Relaxed point defects in ErSrAl4 (P6/mmm)

Each is one defect in a periodic cell, named by the atoms that it adds and removes. Nearby atoms may have rearranged, and its site needn't be the most stable one. Unless it was free, the lattice is the bulk crystal's, which may come from another functional.

One interstitial H atom (Al12Er3HSr3), relaxed in r2SCAN with the lattice free:
19
Lattice="0 0 7.7918 6.8503 3.955 0 -6.8503 3.955 0" pbc="T T T"
Al -0.021 2.638 1.504
Al -4.575 5.267 1.5
Al -2.279 6.593 1.504
Al 2.275 6.571 1.504
Al -0.008 5.267 1.824
Al 4.558 5.267 1.824
Sr 2.275 3.854 3.889
Sr -6.777 3.997 3.889
Sr -2.374 3.997 3.889
H -4.575 5.267 4.288
Al -0.008 5.267 5.945
Al 4.558 5.267 5.945
Al -4.575 5.267 6.099
Al -0.034 2.645 6.3
Al -2.267 6.6 6.3
Al 2.275 6.557 6.3
Er -2.286 3.946 7.769
Er 2.275 3.956 7.769
Er -0.014 7.901 7.769
